Relaxed structures from a DFT study of these cases:
- bis(cyclopentadienyl)ruthenium adsorbed on a full inhibitor layer of aniline (bound by aniline → C6H6N* + ½ H2; 1.9 per nm²) on bare Ru(0001)
- the reaction RuCp2 → C10H9Ru* + H* (by C-H scission; RuCp2 = bis(cyclopentadienyl)ruthenium) at a full inhibitor layer of aniline (bound by aniline → C6H6N* + ½ H2; 1.9 per nm²) on bare Ru(0001)
- the reaction [C6H5N]H* + RuCp2 → [C6H5N]Ru(C5H5)* + CpH (RuCp2 = bis(cyclopentadienyl)ruthenium) at a full inhibitor layer of aniline (bound by aniline → C6H6N* + ½ H2; 1.9 per nm²) on bare Ru(0001)
- bis(cyclopentadienyl)ruthenium adsorbed on a full inhibitor layer of aniline (bound by aniline → C6H6N* + ½ H2; 1.9 per nm²), less one molecule per cell, on bare Ru(0001)
- the reaction RuCp2 → C10H9Ru* + H* (by C-H scission; RuCp2 = bis(cyclopentadienyl)ruthenium) at a full inhibitor layer of aniline (bound by aniline → C6H6N* + ½ H2; 1.9 per nm²), less one molecule per cell, on bare Ru(0001)

They can include metastable forms and reference structures, such as a clean host or a free molecule. Learned potentials proposed many of the starting structures, and made any amorphous part.

A slab (C28H28N3Ru101), relaxed in r2SCAN+rVV10 with the first 50 atoms held:
160
Lattice="13.485 0 0 -6.7425 11.6784 0 0 0 27.5" pbc="T T F"
Ru 0 1.557 6
Ru 2.697 1.557 6
Ru 5.394 1.557 6
Ru 8.091 1.557 6
Ru 10.788 1.557 6
Ru -1.349 3.893 6
Ru 1.348 3.893 6
Ru 4.045 3.893 6
Ru 6.742 3.893 6
Ru 9.439 3.893 6
Ru -2.697 6.229 6
Ru 0 6.229 6
Ru 2.697 6.229 6
Ru 5.394 6.229 6
Ru 8.091 6.229 6
Ru -4.046 8.564 6
Ru -1.349 8.564 6
Ru 1.348 8.564 6
Ru 4.045 8.564 6
Ru 6.742 8.564 6
Ru -5.394 10.9 6
Ru -2.697 10.9 6
Ru 0 10.9 6
Ru 2.697 10.9 6
Ru 5.394 10.9 6
Ru 1.348 0.779 8.126
Ru 4.045 0.779 8.126
Ru 6.742 0.779 8.126
Ru 9.439 0.779 8.126
Ru 12.136 0.779 8.126
Ru 0 3.114 8.126
Ru 2.697 3.114 8.126
Ru 5.394 3.114 8.126
Ru 8.091 3.114 8.126
Ru 10.788 3.114 8.126
Ru -1.349 5.45 8.126
Ru 1.348 5.45 8.126
Ru 4.045 5.45 8.126
Ru 6.742 5.45 8.126
Ru 9.439 5.45 8.126
Ru -2.697 7.786 8.126
Ru 0 7.786 8.126
Ru 2.697 7.786 8.126
Ru 5.394 7.786 8.126
Ru 8.091 7.786 8.126
Ru -4.046 10.121 8.126
Ru -1.349 10.121 8.126
Ru 1.348 10.121 8.126
Ru 4.045 10.121 8.126
Ru 6.742 10.121 8.126
Ru 2.69 1.562 10.239
Ru 8.097 1.551 10.247
Ru -1.351 3.893 10.225
Ru 1.345 3.902 10.249
Ru 6.745 3.882 10.247
Ru 5.398 6.227 10.225
Ru -1.345 8.557 10.242
Ru 4.041 8.564 10.244
Ru 6.746 8.562 10.249
Ru -2.693 10.902 10.228
Ru 5.399 1.547 10.262
Ru -0.006 1.553 10.254
Ru 10.798 1.553 10.253
Ru 4.053 3.893 10.25
Ru 9.441 3.898 10.253
Ru -2.707 6.232 10.263
Ru 0.004 6.218 10.268
Ru 2.697 6.232 10.261
Ru 8.084 6.233 10.276
Ru -4.044 8.566 10.265
Ru 1.348 8.564 10.258
Ru -5.388 10.904 10.256
Ru -0.002 10.907 10.265
Ru 2.699 10.907 10.255
Ru 5.398 10.9 10.259
Ru 12.144 0.723 12.31
Ru 1.341 0.781 12.294
Ru 4.03 0.831 12.325
Ru 9.449 0.753 12.288
Ru 0.031 3.089 12.308
Ru 2.702 3.117 12.269
Ru 5.411 3.114 12.293
Ru 8.115 3.088 12.271
Ru 10.773 3.099 12.342
Ru 4.049 5.439 12.322
Ru 6.781 5.397 12.346
Ru -1.365 5.497 12.344
Ru 9.45 5.458 12.299
Ru -2.679 7.79 12.29
Ru 0.039 7.802 12.282
Ru 2.661 7.831 12.3
Ru 5.39 7.818 12.307
Ru -4.044 10.135 12.321
Ru 1.396 10.102 12.29
Ru 4.044 10.153 12.292
Ru 6.722 10.157 12.287
Ru 6.784 0.798 12.363
Ru 1.366 5.459 12.359
Ru 8.104 7.797 12.356
Ru -1.311 10.082 12.351
C 2.98 0.048 14.422
C 5.474 0.061 14.45
C -1.298 2.574 14.416
C -0.026 3.252 14.438
C -2.487 4.727 14.443
C 0.005 4.705 14.444
C 5.598 4.763 14.427
C 4.286 6.841 14.421
C 6.775 6.962 14.443
C 5.489 7.634 14.438
C -2.545 9.597 14.449
C 4.212 0.779 14.455
N 6.625 0.788 14.495
C 10.952 3.292 14.491
N 1.214 5.331 14.496
C -1.243 5.439 14.495
C 4.318 5.414 14.476
C 6.818 5.513 14.494
N 7.907 7.724 14.494
C -3.798 10.295 14.474
C -1.288 10.287 14.5
H 2.073 0.581 14.71
H 12.163 1.521 14.699
H 5.652 3.705 14.696
H 10.095 5.268 14.731
H 3.355 7.332 14.706
H -2.557 8.541 14.728
H 7.405 0.203 14.797
H 1.08 6.306 14.767
H 8.694 7.142 14.78
H 4.225 1.78 14.876
H 0.834 2.752 14.874
H 10.081 2.81 14.92
H 3.447 4.89 14.852
H 7.707 5.04 14.898
H -1.218 6.446 14.9
H 5.452 8.629 14.872
H 3.271 9.621 14.923
H -4.671 9.784 14.864
H -0.414 9.786 14.907
H 9.759 0.586 15.105
H 6.799 11.364 15.173
C 3.111 10.163 15.847
C 2.962 11.58 15.944
C 6.654 11.271 16.244
H 6.873 9.07 16.559
H -0.433 1.705 16.929
C 6.667 10.044 16.976
Ru 4.685 10.966 17.134
C -0.361 0.654 17.165
C 2.972 9.613 17.158
C 9.47 0.23 17.314
H 3.038 8.567 17.419
H 9.311 1.221 17.712
C 2.733 10.692 18.064
C 6.395 10.345 18.344
C 12.963 0.079 18.463
H 6.334 9.629 19.149
H 2.583 10.605 19.13
H 12.748 0.618 19.372

A slab (C28H28N3Ru101), relaxed in r2SCAN+rVV10 with the first 50 atoms held:
160
Lattice="13.485 0 0 -6.7425 11.6784 0 0 0 27.5" pbc="T T F"
Ru 0 1.557 6
Ru 2.697 1.557 6
Ru 5.394 1.557 6
Ru 8.091 1.557 6
Ru 10.788 1.557 6
Ru -1.349 3.893 6
Ru 1.348 3.893 6
Ru 4.045 3.893 6
Ru 6.742 3.893 6
Ru 9.439 3.893 6
Ru -2.697 6.229 6
Ru 0 6.229 6
Ru 2.697 6.229 6
Ru 5.394 6.229 6
Ru 8.091 6.229 6
Ru -4.046 8.564 6
Ru -1.349 8.564 6
Ru 1.348 8.564 6
Ru 4.045 8.564 6
Ru 6.742 8.564 6
Ru -5.394 10.9 6
Ru -2.697 10.9 6
Ru 0 10.9 6
Ru 2.697 10.9 6
Ru 5.394 10.9 6
Ru 1.348 0.779 8.126
Ru 4.045 0.779 8.126
Ru 6.742 0.779 8.126
Ru 9.439 0.779 8.126
Ru 12.136 0.779 8.126
Ru 0 3.114 8.126
Ru 2.697 3.114 8.126
Ru 5.394 3.114 8.126
Ru 8.091 3.114 8.126
Ru 10.788 3.114 8.126
Ru -1.349 5.45 8.126
Ru 1.348 5.45 8.126
Ru 4.045 5.45 8.126
Ru 6.742 5.45 8.126
Ru 9.439 5.45 8.126
Ru -2.697 7.786 8.126
Ru 0 7.786 8.126
Ru 2.697 7.786 8.126
Ru 5.394 7.786 8.126
Ru 8.091 7.786 8.126
Ru -4.046 10.121 8.126
Ru -1.349 10.121 8.126
Ru 1.348 10.121 8.126
Ru 4.045 10.121 8.126
Ru 6.742 10.121 8.126
Ru 2.691 1.562 10.239
Ru 8.098 1.552 10.247
Ru -1.351 3.894 10.225
Ru 1.346 3.903 10.249
Ru 6.745 3.882 10.247
Ru 5.398 6.227 10.224
Ru -1.344 8.557 10.242
Ru 4.041 8.564 10.243
Ru 6.747 8.562 10.25
Ru -2.692 10.902 10.228
Ru 5.399 1.548 10.262
Ru -0.005 1.553 10.253
Ru 10.798 1.553 10.253
Ru 4.054 3.893 10.25
Ru 9.441 3.899 10.253
Ru -2.706 6.232 10.262
Ru 0.005 6.218 10.267
Ru 2.698 6.232 10.261
Ru 8.085 6.233 10.275
Ru -4.044 8.567 10.264
Ru 1.349 8.564 10.258
Ru -5.388 10.904 10.256
Ru -0.002 10.907 10.265
Ru 2.7 10.907 10.256
Ru 5.398 10.9 10.259
Ru 12.143 0.724 12.311
Ru 1.342 0.782 12.294
Ru 4.03 0.831 12.325
Ru 9.449 0.752 12.288
Ru 0.032 3.09 12.304
Ru 2.702 3.118 12.268
Ru 5.412 3.114 12.294
Ru 8.115 3.087 12.272
Ru 10.773 3.098 12.342
Ru 4.05 5.44 12.319
Ru 6.781 5.397 12.345
Ru -1.364 5.497 12.342
Ru 9.451 5.458 12.301
Ru -2.678 7.791 12.29
Ru 0.041 7.802 12.283
Ru 2.662 7.83 12.301
Ru 5.39 7.818 12.306
Ru -4.044 10.135 12.317
Ru -1.311 10.082 12.35
Ru 1.396 10.102 12.291
Ru 4.045 10.154 12.293
Ru 6.722 10.157 12.287
Ru 6.784 0.797 12.363
Ru 1.365 5.458 12.36
Ru 8.104 7.796 12.356
C 2.981 0.05 14.422
C -1.311 2.573 14.418
C -0.037 3.247 14.435
C -2.493 4.729 14.442
C -0.001 4.699 14.443
C 5.595 4.765 14.425
C 4.284 6.844 14.42
C 6.773 6.963 14.443
C 5.488 7.636 14.438
C -2.545 9.597 14.447
C 5.475 0.06 14.45
C 4.214 0.779 14.456
N 6.627 0.786 14.496
C 10.942 3.295 14.492
N 1.211 5.322 14.496
C -1.247 5.437 14.492
C 4.315 5.417 14.472
C 6.814 5.514 14.493
N 7.905 7.724 14.495
C -3.797 10.297 14.47
C -1.288 10.286 14.499
H 2.075 0.583 14.709
H 12.147 1.52 14.702
H 5.648 3.707 14.697
H 10.092 5.274 14.73
H 3.353 7.337 14.703
H -2.558 8.542 14.725
H 7.406 0.2 14.799
H 3.441 4.893 14.842
H 1.08 6.297 14.77
H 8.692 7.142 14.783
H 4.228 1.781 14.873
H 0.822 2.744 14.869
H 10.066 2.815 14.915
H 7.704 5.04 14.896
H -1.218 6.445 14.894
H 5.452 8.633 14.866
H 3.282 9.63 14.913
H -4.673 9.785 14.855
H -0.413 9.784 14.903
H 9.745 0.59 15.137
H 6.799 11.362 15.171
C 3.121 10.156 15.846
C 2.959 11.57 15.965
C 6.656 11.271 16.242
H 6.887 9.071 16.564
H -0.444 1.705 16.921
C 6.678 10.046 16.978
C 2.994 9.585 17.149
Ru 4.693 10.955 17.138
C -0.364 0.655 17.16
C 9.47 0.197 17.342
H 3.07 8.536 17.394
H 9.303 1.18 17.756
C 2.749 10.648 18.073
C 6.407 10.35 18.346
C 12.966 0.083 18.46
H 2.605 10.543 19.138
H 6.351 9.637 19.154
H 12.748 0.625 19.367

A slab (C28H28N3Ru101), relaxed in r2SCAN+rVV10 with the first 50 atoms held:
160
Lattice="13.485 0 0 -6.7425 11.6784 0 0 0 27.5" pbc="T T F"
Ru 0 1.557 6
Ru 2.697 1.557 6
Ru 5.394 1.557 6
Ru 8.091 1.557 6
Ru 10.788 1.557 6
Ru -1.349 3.893 6
Ru 1.348 3.893 6
Ru 4.045 3.893 6
Ru 6.742 3.893 6
Ru 9.439 3.893 6
Ru -2.697 6.229 6
Ru 0 6.229 6
Ru 2.697 6.229 6
Ru 5.394 6.229 6
Ru 8.091 6.229 6
Ru -4.046 8.564 6
Ru -1.349 8.564 6
Ru 1.348 8.564 6
Ru 4.045 8.564 6
Ru 6.742 8.564 6
Ru -5.394 10.9 6
Ru -2.697 10.9 6
Ru 0 10.9 6
Ru 2.697 10.9 6
Ru 5.394 10.9 6
Ru 1.348 0.779 8.126
Ru 4.045 0.779 8.126
Ru 6.742 0.779 8.126
Ru 9.439 0.779 8.126
Ru 12.136 0.779 8.126
Ru 0 3.114 8.126
Ru 2.697 3.114 8.126
Ru 5.394 3.114 8.126
Ru 8.091 3.114 8.126
Ru 10.788 3.114 8.126
Ru -1.349 5.45 8.126
Ru 1.348 5.45 8.126
Ru 4.045 5.45 8.126
Ru 6.742 5.45 8.126
Ru 9.439 5.45 8.126
Ru -2.697 7.786 8.126
Ru 0 7.786 8.126
Ru 2.697 7.786 8.126
Ru 5.394 7.786 8.126
Ru 8.091 7.786 8.126
Ru -4.046 10.121 8.126
Ru -1.349 10.121 8.126
Ru 1.348 10.121 8.126
Ru 4.045 10.121 8.126
Ru 6.742 10.121 8.126
Ru -0.009 1.557 10.248
Ru 2.686 1.562 10.238
Ru -1.351 3.897 10.226
Ru 1.342 3.904 10.25
Ru 4.053 3.892 10.244
Ru 6.746 3.883 10.243
Ru 5.396 6.221 10.221
Ru -1.348 8.557 10.237
Ru 4.043 8.571 10.237
Ru 6.75 8.559 10.238
Ru -5.388 10.903 10.246
Ru -2.692 10.897 10.222
Ru 5.404 10.89 10.249
Ru 5.396 1.549 10.253
Ru 8.092 1.55 10.259
Ru 10.791 1.553 10.25
Ru 9.444 3.9 10.25
Ru -2.707 6.235 10.263
Ru 0 6.219 10.265
Ru 2.692 6.231 10.259
Ru 8.085 6.231 10.27
Ru -4.046 8.564 10.26
Ru 1.344 8.567 10.265
Ru 0.001 10.9 10.278
Ru 2.715 10.892 10.268
Ru 1.343 0.787 12.292
Ru 4.019 0.833 12.297
Ru 6.735 0.818 12.337
Ru 9.426 0.777 12.308
Ru 12.171 0.761 12.298
Ru 0.026 3.093 12.31
Ru 2.7 3.122 12.262
Ru 5.404 3.12 12.287
Ru 8.118 3.102 12.267
Ru 10.785 3.114 12.333
Ru 4.043 5.444 12.327
Ru 6.782 5.391 12.346
Ru 9.454 5.461 12.296
Ru -2.685 7.799 12.286
Ru 0.023 7.802 12.278
Ru 2.666 7.794 12.278
Ru 5.393 7.792 12.274
Ru 8.091 7.793 12.349
Ru -4.065 10.131 12.31
Ru 1.382 10.098 12.332
Ru 6.732 10.135 12.297
Ru -1.372 5.511 12.36
Ru 1.367 5.464 12.356
Ru -1.329 10.09 12.356
Ru 4.006 10.124 12.433
H 5.44 10.899 13.383
C 2.962 10.552 14.209
C 2.835 0.016 14.383
C 5.325 0.141 14.417
C 4.039 0.803 14.427
N 6.449 0.917 14.441
H 10.212 1.071 14.406
C -0.013 3.329 14.448
C 5.683 4.64 14.416
C 0.041 4.78 14.45
C -2.447 4.853 14.422
C 4.265 6.646 14.413
C 6.747 6.9 14.43
C 5.43 7.502 14.389
C -1.293 2.677 14.455
C 10.966 3.413 14.482
C 4.371 5.23 14.479
N 1.259 5.384 14.503
C -1.192 5.537 14.502
C 6.86 5.458 14.495
N 7.843 7.717 14.482
C -2.591 9.621 14.45
C -3.872 10.266 14.465
C -1.365 10.365 14.489
H 1.895 0.508 14.649
H 5.794 3.585 14.683
H 10.143 5.408 14.708
H 3.328 7.094 14.728
H -2.56 8.571 14.746
C 9.686 0.209 14.806
H 7.239 0.376 14.782
H 12.165 1.632 14.755
H 4.006 1.808 14.837
H 1.13 6.366 14.753
H 8.651 7.177 14.793
H 5.317 8.498 14.797
H -4.729 9.715 14.833
H 0.843 2.819 14.878
H 10.087 2.974 14.942
H 3.529 4.66 14.853
H 7.779 5.03 14.886
H -1.146 6.549 14.894
H -0.475 9.917 14.916
H 2.052 8.681 15.073
C 2.234 9.74 15.173
H 6.701 9.794 15.616
C 8.946 0.206 16.033
C 1.773 10.542 16.265
Ru 3.937 10.636 16.27
C 6.07 10.1 16.439
H 13.08 0.644 16.491
H 8.736 1.061 16.657
C 5.875 11.435 16.898
H 1.188 10.199 17.105
H 5.237 8.157 17.177
C 5.295 9.23 17.267
C 4.982 11.395 18.012
C 4.625 10.029 18.241
H 11.379 0.567 18.58
H 3.963 9.668 19.012

A slab (C28H28N3Ru101), relaxed in r2SCAN+rVV10 with the first 50 atoms held:
160
Lattice="13.485 0 0 -6.7425 11.6784 0 0 0 27.5" pbc="T T F"
Ru 0 1.557 6
Ru 2.697 1.557 6
Ru 5.394 1.557 6
Ru 8.091 1.557 6
Ru 10.788 1.557 6
Ru -1.349 3.893 6
Ru 1.348 3.893 6
Ru 4.045 3.893 6
Ru 6.742 3.893 6
Ru 9.439 3.893 6
Ru -2.697 6.229 6
Ru 0 6.229 6
Ru 2.697 6.229 6
Ru 5.394 6.229 6
Ru 8.091 6.229 6
Ru -4.046 8.564 6
Ru -1.349 8.564 6
Ru 1.348 8.564 6
Ru 4.045 8.564 6
Ru 6.742 8.564 6
Ru -5.394 10.9 6
Ru -2.697 10.9 6
Ru 0 10.9 6
Ru 2.697 10.9 6
Ru 5.394 10.9 6
Ru 1.348 0.779 8.126
Ru 4.045 0.779 8.126
Ru 6.742 0.779 8.126
Ru 9.439 0.779 8.126
Ru 12.136 0.779 8.126
Ru 0 3.114 8.126
Ru 2.697 3.114 8.126
Ru 5.394 3.114 8.126
Ru 8.091 3.114 8.126
Ru 10.788 3.114 8.126
Ru -1.349 5.45 8.126
Ru 1.348 5.45 8.126
Ru 4.045 5.45 8.126
Ru 6.742 5.45 8.126
Ru 9.439 5.45 8.126
Ru -2.697 7.786 8.126
Ru 0 7.786 8.126
Ru 2.697 7.786 8.126
Ru 5.394 7.786 8.126
Ru 8.091 7.786 8.126
Ru -4.046 10.121 8.126
Ru -1.349 10.121 8.126
Ru 1.348 10.121 8.126
Ru 4.045 10.121 8.126
Ru 6.742 10.121 8.126
Ru 8.088 1.549 10.235
Ru 2.695 1.561 10.238
Ru -1.348 3.891 10.227
Ru 1.347 3.901 10.248
Ru 4.053 3.887 10.248
Ru 6.739 3.874 10.248
Ru 9.434 3.899 10.241
Ru 5.397 6.226 10.221
Ru -1.345 8.559 10.24
Ru 4.04 8.566 10.236
Ru 6.747 8.563 10.244
Ru -5.387 10.903 10.249
Ru -2.687 10.912 10.228
Ru 5.416 1.542 10.274
Ru -0.002 1.554 10.254
Ru 10.799 1.558 10.258
Ru -2.708 6.231 10.26
Ru 0.007 6.216 10.265
Ru 2.698 6.231 10.261
Ru 8.083 6.229 10.275
Ru -4.044 8.561 10.259
Ru 1.351 8.564 10.255
Ru 0.008 10.93 10.261
Ru 2.698 10.914 10.255
Ru 5.403 10.903 10.252
Ru 12.149 0.725 12.31
Ru 1.368 0.774 12.29
Ru 9.443 0.762 12.294
Ru 0.036 3.076 12.335
Ru 2.711 3.12 12.271
Ru 5.423 3.097 12.299
Ru 8.085 3.073 12.274
Ru 10.772 3.11 12.343
Ru 4.053 5.429 12.315
Ru 6.772 5.408 12.337
Ru 9.433 5.433 12.296
Ru -1.363 5.486 12.318
Ru -2.684 7.785 12.289
Ru 0.022 7.798 12.272
Ru 2.672 7.838 12.297
Ru 5.378 7.836 12.308
Ru 8.1 7.796 12.346
Ru -4.043 10.114 12.33
Ru -1.321 10.095 12.305
Ru 1.394 10.1 12.291
Ru 4.049 10.163 12.28
Ru 6.726 10.161 12.278
Ru 4.027 0.825 12.352
Ru 1.362 5.475 12.361
Ru 6.844 0.783 12.663
C 2.898 0.163 14.426
C -1.059 2.47 14.419
C -0.016 4.733 14.448
C 5.48 4.931 14.426
C 4.265 7.057 14.38
C 6.75 7.074 14.435
C 5.496 7.796 14.441
C -2.892 9.587 14.413
C -1.55 10.128 14.433
C 4.21 0.74 14.481
C 11.107 3.043 14.483
C 0.115 3.288 14.468
C -2.501 4.465 14.456
C -1.34 5.323 14.473
N 1.129 5.471 14.504
C 4.232 5.624 14.459
C 6.731 5.628 14.475
N 7.921 7.768 14.49
C -4.043 10.419 14.483
C -1.345 11.569 14.457
N 6.661 0.447 14.56
H 3.346 7.589 14.633
H 1.073 9.886 14.609
H 2.053 0.796 14.705
H 12.527 1.415 14.684
H 5.477 3.874 14.679
H 10.029 4.902 14.749
H 0.897 6.443 14.717
H -3.011 8.541 14.698
H 4.315 1.754 14.84
H 10.291 2.427 14.843
H 3.335 5.148 14.837
H 8.669 7.126 14.755
H 5.503 8.807 14.835
H -4.974 10.003 14.844
H 1.042 2.897 14.876
H 7.598 5.15 14.915
H -1.435 6.319 14.897
H -0.782 9.498 14.853
H 3.276 11.301 14.936
H 7.623 3.165 14.972
C 1.597 9.873 15.571
H 2.082 8.885 15.653
C 2.561 11.024 15.705
C 7.52 2.871 16.01
H 5.315 2.448 16.228
Ru 7.702 0.723 16.446
C 6.301 2.449 16.655
H 9.614 2.935 16.773
C 0.726 10.204 16.764
C 8.573 2.705 16.937
H -0.213 9.722 16.998
C 2.701 11.328 17.079
H 10.243 0.214 17.538
C 1.543 10.808 17.75
C 6.609 2.005 17.954
C 8.017 2.15 18.131
H 5.908 1.618 18.677
H 1.323 10.901 18.804
H 8.574 1.881 19.016

A slab (C23H22N3Ru101), relaxed in r2SCAN+rVV10 with the first 50 atoms held:
149
Lattice="13.485 0 0 -6.7425 11.6784 0 0 0 27.5" pbc="T T F"
Ru 0 1.557 6
Ru 2.697 1.557 6
Ru 5.394 1.557 6
Ru 8.091 1.557 6
Ru 10.788 1.557 6
Ru -1.349 3.893 6
Ru 1.348 3.893 6
Ru 4.045 3.893 6
Ru 6.742 3.893 6
Ru 9.439 3.893 6
Ru -2.697 6.229 6
Ru 0 6.229 6
Ru 2.697 6.229 6
Ru 5.394 6.229 6
Ru 8.091 6.229 6
Ru -4.046 8.564 6
Ru -1.349 8.564 6
Ru 1.348 8.564 6
Ru 4.045 8.564 6
Ru 6.742 8.564 6
Ru -5.394 10.9 6
Ru -2.697 10.9 6
Ru 0 10.9 6
Ru 2.697 10.9 6
Ru 5.394 10.9 6
Ru 1.348 0.779 8.126
Ru 4.045 0.779 8.126
Ru 6.742 0.779 8.126
Ru 9.439 0.779 8.126
Ru 12.136 0.779 8.126
Ru 0 3.114 8.126
Ru 2.697 3.114 8.126
Ru 5.394 3.114 8.126
Ru 8.091 3.114 8.126
Ru 10.788 3.114 8.126
Ru -1.349 5.45 8.126
Ru 1.348 5.45 8.126
Ru 4.045 5.45 8.126
Ru 6.742 5.45 8.126
Ru 9.439 5.45 8.126
Ru -2.697 7.786 8.126
Ru 0 7.786 8.126
Ru 2.697 7.786 8.126
Ru 5.394 7.786 8.126
Ru 8.091 7.786 8.126
Ru -4.046 10.121 8.126
Ru -1.349 10.121 8.126
Ru 1.348 10.121 8.126
Ru 4.045 10.121 8.126
Ru 6.742 10.121 8.126
Ru 2.689 1.562 10.239
Ru 8.103 1.555 10.243
Ru 10.805 1.56 10.226
Ru -1.346 3.897 10.225
Ru 1.346 3.904 10.249
Ru 9.439 3.895 10.247
Ru 5.396 6.228 10.226
Ru -1.349 8.555 10.24
Ru 1.343 8.56 10.247
Ru 4.037 8.564 10.247
Ru -2.693 10.905 10.222
Ru 2.691 10.907 10.249
Ru 5.405 1.549 10.251
Ru -0.002 1.552 10.252
Ru 4.056 3.892 10.255
Ru 6.747 3.872 10.254
Ru -2.706 6.234 10.261
Ru 0.001 6.219 10.268
Ru 2.699 6.234 10.262
Ru 8.083 6.232 10.273
Ru -4.046 8.56 10.262
Ru 6.744 8.56 10.25
Ru -5.39 10.903 10.256
Ru 0.006 10.906 10.28
Ru 5.399 10.903 10.256
Ru 9.444 0.748 12.318
Ru 12.148 0.725 12.297
Ru 1.341 0.774 12.307
Ru 4.023 0.831 12.309
Ru 0.033 3.087 12.32
Ru 2.7 3.121 12.267
Ru 5.409 3.108 12.302
Ru 8.114 3.09 12.287
Ru 10.783 3.099 12.317
Ru 4.05 5.438 12.319
Ru 6.78 5.387 12.338
Ru 9.444 5.445 12.292
Ru -1.371 5.5 12.341
Ru -2.684 7.793 12.291
Ru 0.032 7.814 12.28
Ru 2.657 7.838 12.294
Ru 5.388 7.818 12.322
Ru -4.061 10.117 12.325
Ru -1.346 10.094 12.321
Ru 1.394 10.106 12.34
Ru 4.049 10.154 12.29
Ru 6.717 10.154 12.283
Ru 1.367 5.477 12.357
Ru 8.103 7.78 12.352
Ru 6.786 0.791 12.46
C 5.248 0.043 14.432
C 2.757 0.068 14.391
N 6.409 0.748 14.427
C -1.168 2.587 14.407
C -2.453 4.681 14.44
C 0.035 4.767 14.449
C 5.571 4.757 14.424
C 4.325 6.877 14.433
C 6.816 6.915 14.443
Ru 8.265 0.117 14.538
C 4.001 0.784 14.453
C 11.044 3.248 14.462
C 0.066 3.315 14.452
C -1.244 5.446 14.496
N 1.22 5.432 14.504
C 4.313 5.447 14.473
C 6.814 5.468 14.489
C 5.552 7.627 14.452
N 7.966 7.646 14.492
C -2.802 9.597 14.453
C -4.031 10.317 14.484
C -1.526 10.265 14.462
H 1.842 0.612 14.647
H 12.359 1.526 14.655
H 5.591 3.697 14.691
H 10.103 5.179 14.722
H 1.048 6.411 14.735
H 8.741 7.034 14.748
H 3.41 7.394 14.721
H -2.828 8.545 14.739
H 10.18 2.717 14.848
H 3.424 4.952 14.846
H -4.925 9.811 14.828
H 3.918 10.028 14.814
H 4.026 1.789 14.862
H 0.952 2.856 14.879
H 7.691 4.964 14.885
H -1.264 6.456 14.896
H 5.573 8.614 14.901
H -0.661 9.762 14.876
C 3.166 10.546 15.397
H 1.513 9.036 15.543
H 10.861 0.84 15.81
C 1.891 10.016 15.793
C 10.016 0.182 15.916
C 1.256 10.988 16.614
C 8.83 0.458 16.672
H 0.268 10.903 17.039
H 8.608 1.378 17.189
